Relaxed structures: Pnma PtSi(100) on R-3 Te4O9(0001)

7 cells of PtSi(100) on 2 of Te4O9(0001), with [02-1] along [11-20]; the film is strained by +2.6% and −2.5% in the plane and +0.3% along its normal. The learned potential PET-MAD placed the film on the substrate, for up to three pairs of terminations. DFT then relaxed up to 6 Å on each side of the interface, with the rest of the substrate held and the rest of the film rigid, and the same atoms of each slab alone.

The interface (144 O, 70 Pt, 70 Si and 64 Te atoms), relaxed in r2SCAN+rVV10:
348
Lattice="9.2981 0 0 0 16.1047 0 0 0 46.08" pbc="T T F"
O 1.53 0.21 6.74
O 8.354 1.224 6.745
O 4.066 6.623 6.742
O 6.179 8.263 6.74
O 3.705 9.277 6.745
O 8.715 14.676 6.742
Te 3.478 0.423 7.017
Te 7.193 2.804 7.021
Te 3.279 4.831 7.018
Te 8.127 8.475 7.017
Te 2.544 10.857 7.021
Te 7.928 12.883 7.018
O 8.75 3.93 7.148
O 1.523 5.611 7.145
O 8.322 6.564 7.147
O 4.101 11.983 7.148
O 6.172 13.663 7.145
O 3.673 14.617 7.147
O 5.541 0.715 7.533
O 2.498 2.897 7.529
O 5.911 4.444 7.533
O 0.892 8.767 7.533
O 7.147 10.95 7.529
O 1.262 12.497 7.533
Te 0.001 0.003 7.863
Te 4.65 8.056 7.863
Te 0.001 5.372 8.354
Te 4.65 13.424 8.354
O 3.242 0.77 8.877
O 7.009 2.426 8.881
O 3.695 4.863 8.877
O 7.891 8.823 8.877
O 2.36 10.478 8.881
O 8.344 12.916 8.877
O 0.484 1.473 9.067
O 5.684 6.903 9.065
O 3.138 7.741 9.071
O 5.133 9.525 9.067
O 1.035 14.955 9.065
O 7.788 15.794 9.071
Te 6.106 0.572 9.35
Te 2.091 2.484 9.347
Te 1.457 8.624 9.35
Te 6.74 10.536 9.347
Te 5.755 5.006 9.35
Te 1.106 13.059 9.35
O 0.901 4.12 9.485
O 7.768 5.22 9.488
O 0.635 6.774 9.489
O 5.55 12.172 9.485
O 3.119 13.273 9.488
O 5.284 14.827 9.489
O 4.01 1.288 11.634
O 6.178 2.829 11.634
O 3.759 3.936 11.634
O 8.659 9.34 11.634
O 1.529 10.881 11.634
O 8.408 11.988 11.634
Te 8.174 3.078 11.8
Te 2.545 5.54 11.8
Te 7.877 7.487 11.8
Te 3.525 11.131 11.8
Te 7.194 13.592 11.8
Te 3.228 15.539 11.8
O 1.516 0.257 12.006
O 8.317 1.185 12.006
O 4.113 6.61 12.006
O 6.165 8.309 12.006
O 3.668 9.237 12.006
O 8.762 14.663 12.006
O 0.93 3.285 12.304
O 7.029 5.605 12.304
O 1.339 7.215 12.304
O 5.579 11.337 12.304
O 2.38 13.657 12.304
O 5.988 15.267 12.304
Te 4.649 2.684 12.75
Te 0 10.736 12.75
Te 0 0 13.187
Te 4.649 8.052 13.187
O 7.959 3.522 13.634
O 2.269 5.132 13.634
O 8.368 7.451 13.634
O 3.31 11.574 13.634
O 6.918 13.184 13.634
O 3.719 15.504 13.634
O 5.63 1.499 13.932
O 3.132 2.427 13.932
O 5.185 4.126 13.932
O 0.981 9.552 13.932
O 7.782 10.479 13.932
O 0.536 12.178 13.932
Te 1.421 3.25 14.137
Te 6.753 5.197 14.137
Te 1.124 7.658 14.137
Te 6.07 11.302 14.137
Te 2.104 13.249 14.137
Te 5.773 15.711 14.137
O 0.639 1.396 14.304
O 5.539 6.801 14.304
O 3.12 7.908 14.304
O 5.288 9.449 14.304
O 0.89 14.853 14.304
O 7.769 15.96 14.304
O 8.659 3.972 16.446
O 1.529 5.513 16.446
O 8.408 6.62 16.446
O 4.01 12.024 16.446
O 6.178 13.565 16.446
O 3.759 14.672 16.446
Te 2.545 0.172 16.613
Te 7.877 2.118 16.613
Te 3.525 5.762 16.613
Te 7.194 8.224 16.613
Te 3.228 10.171 16.613
Te 8.174 13.815 16.613
O 4.113 1.242 16.818
O 6.165 2.941 16.818
O 3.668 3.869 16.818
O 8.762 9.295 16.818
O 1.516 10.994 16.818
O 8.317 11.921 16.818
O 7.029 0.236 17.116
O 1.339 1.847 17.116
O 5.579 5.969 17.116
O 2.38 8.289 17.116
O 5.988 9.899 17.116
O 0.93 14.022 17.116
Te 0 5.368 17.563
Te 4.649 13.421 17.563
Te 4.649 2.684 18
Te 0 10.736 18
O 8.368 2.083 18.446
O 3.31 6.206 18.446
O 6.918 7.816 18.446
O 3.719 10.136 18.446
O 7.959 14.258 18.446
O 2.269 15.868 18.446
O 0.981 4.184 18.744
O 7.782 5.111 18.744
O 0.536 6.81 18.744
O 5.63 12.236 18.744
O 3.132 13.164 18.744
O 5.185 14.862 18.744
Te 1.124 2.29 18.95
Te 6.07 5.934 18.95
Te 2.104 7.881 18.95
Te 5.773 10.342 18.95
Te 1.421 13.986 18.95
Te 6.753 15.933 18.95
O 5.539 1.433 19.116
O 3.12 2.539 19.116
O 5.288 4.08 19.116
O 0.89 9.485 19.116
O 7.769 10.592 19.116
O 0.639 12.133 19.116
O 1.442 0.189 21.159
O 4.146 6.746 21.188
O 1.609 5.79 21.279
O 6.266 8.388 21.273
O 3.76 9.352 21.33
O 3.937 11.992 21.264
O 8.642 14.66 21.328
Te 3.393 0.398 21.401
O 8.283 1.219 21.353
Te 7.013 2.8 21.37
O 8.618 3.854 21.364
Te 3.236 4.872 21.357
Te 8.273 8.45 21.429
O 6.197 13.822 21.474
O 8.263 6.568 21.612
Te 2.463 10.811 21.558
Te 7.943 12.918 21.601
O 3.528 14.574 21.601
O 6.01 4.564 21.827
O 5.395 0.47 22.074
O 2.204 3.183 22.075
O 1.006 8.509 22.171
O 6.448 11.385 22.299
Te 4.734 8.049 22.395
O 1.427 12.715 22.418
Te 9.269 0.1 22.504
Te 4.654 13.305 22.494
Te 9.262 5.206 22.59
O 3.045 0.794 23.217
O 6.708 2.521 23.239
O 3.761 4.919 23.198
O 8.05 9.08 23.199
O 2.451 10.51 23.425
O 5.771 6.867 23.508
O 8.305 12.804 23.49
O 3.225 7.733 23.63
Te 5.825 4.955 23.694
O 5.235 9.372 23.701
O 0.505 1.925 23.775
Te 5.816 0.726 23.919
Te 2.217 2.615 23.916
O 7.763 5.125 23.862
Te 6.746 10.519 23.942
O 7.422 15.936 23.866
Te 1.592 8.628 23.988
Te 0.992 12.757 24.253
O 4.801 15.012 24.407
O 0.798 6.814 24.519
O 2.871 13.379 24.627
O 1.375 4.315 24.745
O 0.557 14.628 24.712
O 5.295 11.593 24.886
Si 3.772 14.419 25.527
Si 1.238 5.668 25.622
Si 0.414 15.326 26.202
Si 5.282 11.447 26.505
Si 6.973 1.969 26.57
Si 4.058 4.353 26.579
Si 8.068 8.859 26.594
Pt 9.258 1.414 26.995
Pt 3.038 6.411 27.04
Pt 2.587 15.559 27.274
Pt 6.286 4.143 27.384
Pt 9.13 4.85 27.432
Pt 7.497 11.036 27.424
Pt 1.031 11.641 27.447
Pt 5.456 0.287 27.533
Pt 2.685 2.564 27.503
Pt 6.65 7.149 27.521
Pt 1.012 8.755 27.499
Pt 3.772 9.66 27.455
Pt 4.78 13.54 27.484
Pt 8.215 13.863 27.496
Si 5.972 9.321 28.215
Si 3.281 11.796 28.195
Si 1.124 13.841 28.192
Si 7.69 16.046 28.154
Si 4.857 2.377 28.318
Si 1.99 4.669 28.303
Si 8.877 6.973 28.262
Si 1.41 1.164 29.034
Si 2.762 8.051 29.049
Si 8.044 3.44 29.113
Si 5.43 5.748 29.097
Si 0.064 10.351 29.149
Si 6.712 12.718 29.083
Si 4.121 15.098 29.237
Pt 8.469 1.231 30.087
Pt 3.192 5.848 30.081
Pt 1.827 15.087 30.141
Pt 5.8 3.531 30.228
Pt 0.49 8.126 30.233
Pt 7.116 10.443 30.2
Pt 4.487 12.766 30.189
Pt 5.568 0.644 30.326
Pt 2.918 2.911 30.299
Pt 0.302 5.188 30.283
Pt 6.914 7.48 30.292
Pt 4.284 9.746 30.275
Pt 1.628 12.128 30.266
Pt 8.216 14.443 30.289
Si 0.67 2.976 31.121
Si 7.342 5.295 31.139
Si 4.678 7.579 31.132
Si 2.034 9.911 31.13
Si 8.658 12.229 31.136
Si 3.335 0.741 31.177
Si 6.017 14.535 31.168
Si 6.686 1.911 31.983
Si 4.029 4.211 31.983
Si 1.373 6.512 31.983
Si 8.014 8.813 31.983
Si 5.357 11.113 31.983
Si 2.701 13.414 31.983
Si 0.044 15.715 31.983
Pt 5.162 0.147 33.025
Pt 8.925 1.802 32.963
Pt 2.505 2.448 33.025
Pt 6.268 4.102 32.963
Pt 9.146 4.749 33.025
Pt 3.611 6.403 32.963
Pt 6.49 7.049 33.025
Pt 0.955 8.704 32.963
Pt 3.833 9.35 33.025
Pt 7.596 11.004 32.963
Pt 1.177 11.651 33.025
Pt 4.94 13.305 32.963
Pt 7.818 13.951 33.025
Pt 2.283 15.606 32.963
Si 7.401 0.04 34.002
Si 4.745 2.34 34.002
Si 2.088 4.641 34.002
Si 8.73 6.942 34.002
Si 6.073 9.242 34.002
Si 3.417 11.543 34.002
Si 0.76 13.844 34.002
Si 1.455 1.223 34.845
Si 8.097 3.524 34.845
Si 5.44 5.825 34.845
Si 2.784 8.125 34.845
Si 0.127 10.426 34.845
Si 6.769 12.727 34.845
Si 4.112 15.027 34.845
Pt 8.509 1.312 35.73
Pt 5.852 3.613 35.73
Pt 3.196 5.913 35.73
Pt 0.539 8.214 35.73
Pt 7.181 10.515 35.73
Pt 4.524 12.816 35.73
Pt 1.867 15.116 35.73
Pt 5.63 0.668 35.818
Pt 2.973 2.968 35.818
Pt 0.317 5.269 35.818
Pt 6.958 7.57 35.818
Pt 4.301 9.87 35.818
Pt 1.645 12.171 35.818
Pt 8.286 14.472 35.818
Si 3.384 0.76 36.911
Si 0.727 3.061 36.911
Si 7.369 5.362 36.911
Si 4.712 7.662 36.911
Si 2.056 9.963 36.911
Si 8.697 12.264 36.911
Si 6.04 14.564 36.911
Si 6.677 1.882 37.686
Si 4.021 4.183 37.686
Si 1.364 6.483 37.686
Si 8.005 8.784 37.686
Si 5.349 11.085 37.686
Si 2.692 13.385 37.686
Si 0.036 15.686 37.686
Pt 8.861 1.718 38.554
Pt 6.205 4.019 38.554
Pt 3.548 6.32 38.554
Pt 0.892 8.62 38.554
Pt 7.533 10.921 38.554
Pt 4.877 13.222 38.554
Pt 2.22 15.522 38.554
Pt 5.192 0.164 38.669
Pt 2.536 2.464 38.669
Pt 9.177 4.765 38.669
Pt 6.521 7.066 38.669
Pt 3.864 9.366 38.669
Pt 1.207 11.667 38.669
Pt 7.849 13.968 38.669
Si 7.407 0.04 39.516
Si 4.751 2.34 39.516
Si 2.094 4.641 39.516
Si 8.735 6.942 39.516
Si 6.079 9.242 39.516
Si 3.422 11.543 39.516
Si 0.766 13.844 39.516

The strained slab of Pnma PtSi(100) alone (70 Pt and 70 Si atoms), relaxed in r2SCAN+rVV10:
140
Lattice="9.2981 0 0 0 16.1047 0 0 0 26.88" pbc="T T F"
Si 6.63 1.862 6.893
Si 3.971 4.164 6.894
Si 1.311 6.463 6.892
Si 7.953 8.765 6.892
Si 5.297 11.063 6.891
Si 2.644 13.365 6.892
Si 9.286 15.664 6.892
Pt 8.861 1.747 7.755
Pt 6.202 4.049 7.755
Pt 3.541 6.351 7.755
Pt 0.885 8.65 7.754
Pt 7.526 10.952 7.755
Pt 4.875 13.25 7.754
Pt 2.218 15.552 7.755
Pt 5.196 0.208 7.92
Pt 2.538 2.509 7.92
Pt 9.178 4.809 7.919
Pt 6.521 7.109 7.919
Pt 3.865 9.409 7.919
Pt 1.21 11.711 7.919
Pt 7.853 14.011 7.919
Si 7.378 0.042 8.758
Si 4.72 2.343 8.758
Si 2.061 4.644 8.758
Si 8.702 6.944 8.758
Si 6.046 9.245 8.758
Si 3.391 11.545 8.758
Si 0.736 13.846 8.758
Si 1.332 1.137 9.519
Si 7.973 3.438 9.519
Si 5.315 5.739 9.518
Si 2.658 8.04 9.519
Si 0.002 10.341 9.517
Si 6.644 12.641 9.518
Si 3.989 14.941 9.517
Pt 8.365 1.223 10.63
Pt 5.707 3.524 10.63
Pt 3.05 5.825 10.63
Pt 0.393 8.126 10.63
Pt 7.036 10.426 10.63
Pt 4.379 12.727 10.63
Pt 1.724 15.027 10.63
Pt 5.505 0.594 10.732
Pt 2.848 2.895 10.732
Pt 0.191 5.196 10.732
Pt 6.832 7.496 10.732
Pt 4.176 9.797 10.732
Pt 1.52 12.098 10.732
Pt 8.161 14.398 10.732
Si 3.257 0.683 11.581
Si 0.6 2.983 11.58
Si 7.241 5.284 11.58
Si 4.584 7.585 11.58
Si 1.928 9.885 11.58
Si 8.57 12.186 11.581
Si 5.913 14.487 11.581
Si 6.623 1.883 12.433
Si 3.967 4.184 12.433
Si 1.31 6.485 12.433
Si 7.952 8.785 12.433
Si 5.295 11.086 12.433
Si 2.639 13.387 12.433
Si 9.28 15.687 12.433
Pt 8.862 1.774 13.412
Pt 6.206 4.075 13.412
Pt 3.549 6.376 13.412
Pt 0.892 8.677 13.412
Pt 7.534 10.977 13.412
Pt 4.877 13.278 13.412
Pt 2.221 15.579 13.412
Pt 5.099 0.12 13.474
Pt 2.443 2.421 13.474
Pt 9.084 4.721 13.474
Pt 6.428 7.022 13.474
Pt 3.771 9.323 13.474
Pt 1.114 11.623 13.474
Pt 7.756 13.924 13.474
Si 7.339 0.012 14.451
Si 4.683 2.313 14.451
Si 2.026 4.614 14.451
Si 8.667 6.914 14.451
Si 6.011 9.215 14.451
Si 3.354 11.516 14.451
Si 0.698 13.816 14.451
Si 1.393 1.196 15.295
Si 8.034 3.497 15.295
Si 5.378 5.798 15.295
Si 2.721 8.098 15.295
Si 0.065 10.399 15.295
Si 6.706 12.7 15.295
Si 4.05 15 15.295
Pt 8.447 1.285 16.18
Pt 5.79 3.586 16.18
Pt 3.133 5.886 16.18
Pt 0.477 8.187 16.18
Pt 7.118 10.488 16.18
Pt 4.462 12.788 16.18
Pt 1.805 15.089 16.18
Pt 5.567 0.64 16.267
Pt 2.911 2.941 16.267
Pt 0.254 5.242 16.267
Pt 6.896 7.542 16.267
Pt 4.239 9.843 16.267
Pt 1.583 12.144 16.267
Pt 8.224 14.444 16.267
Si 3.322 0.733 17.361
Si 0.665 3.034 17.361
Si 7.306 5.334 17.361
Si 4.65 7.635 17.361
Si 1.993 9.936 17.361
Si 8.635 12.236 17.361
Si 5.978 14.537 17.361
Si 6.615 1.854 18.135
Si 3.958 4.155 18.135
Si 1.302 6.456 18.135
Si 7.943 8.757 18.135
Si 5.287 11.057 18.135
Si 2.63 13.358 18.135
Si 9.271 15.659 18.135
Pt 8.799 1.691 19.003
Pt 6.143 3.992 19.003
Pt 3.486 6.292 19.003
Pt 0.829 8.593 19.003
Pt 7.471 10.894 19.003
Pt 4.814 13.194 19.003
Pt 2.158 15.495 19.003
Pt 5.13 0.136 19.118
Pt 2.474 2.437 19.118
Pt 9.115 4.738 19.118
Pt 6.458 7.038 19.118
Pt 3.802 9.339 19.118
Pt 1.145 11.64 19.118
Pt 7.787 13.94 19.118
Si 7.345 0.012 19.965
Si 4.688 2.313 19.965
Si 2.032 4.614 19.965
Si 8.673 6.914 19.965
Si 6.017 9.215 19.965
Si 3.36 11.516 19.965
Si 0.703 13.816 19.965
